Hexagonal VAl2P3 from first principles

The formula and the starting structure were drawn at random, so another structure may well be more stable.

VASP relaxed the cell in PBE+D3(BJ), with PBE PAW potentials (Al, P, V_sv), a 500 eV cutoff, Gaussian smearing of 0.1 eV. That geometry also served for r2SCAN+rVV10 (VASP).

Computing times, on virtual CPUs of a shared server
Method | k-points | One run
PBE+D3(BJ) (VASP) | 10×10×4 | 1.9 min on 1 CPU
r2SCAN+rVV10 (VASP) | 10×10×4 | 18 min on 2 CPUs
One run is the wall time to compute the 6-atom cell from scratch, at fixed geometry with those k-points, plus any analysis of its bands, orbitals and charges, which differs between methods.

A machine-learned potential finds that this structure, once disturbed, distorts and gains at least 110 meV per atom. The density of states is a broadened average over interpolated bands, and can be 20% or more from the value at the Fermi level itself. The formation energy's elemental references include orthorhombic P. Bulk VAl2P3 was computed with parallel spins. At its relaxed geometry under PBE+D3(BJ), the lower of two antiparallel starts ends within 15 meV per magnetic atom, so the true order is left open.

Formation energy (eV/atom): PBE+D3(BJ) gives −0.178
Spin moment per atom (μB): PBE+D3(BJ) gives 0.27, r2SCAN+rVV10 gives 0.33
Volume per atom (Å³): PBE+D3(BJ) gives 20.51
Density of states at E_F (states/eV per atom): PBE+D3(BJ) gives 0.30, r2SCAN+rVV10 gives 0.26

It has no band gap in PBE+D3(BJ), and the states at the Fermi level are mainly V d.

data_VAl2P3
_symmetry_space_group_name_H-M 'P-6m2'
_symmetry_Int_Tables_number 187
_cell_length_a 3.965
_cell_length_b 3.965
_cell_length_c 9.036
_cell_angle_alpha 90
_cell_angle_beta 90
_cell_angle_gamma 120
loop_
_atom_site_label
_atom_site_fract_x
_atom_site_fract_y
_atom_site_fract_z
Al1 0.3333 0.6667 0.2357
P1 0.6667 0.3333 0.1903
P2 0.3333 0.6667 0.5
V1 0.6667 0.3333 0.5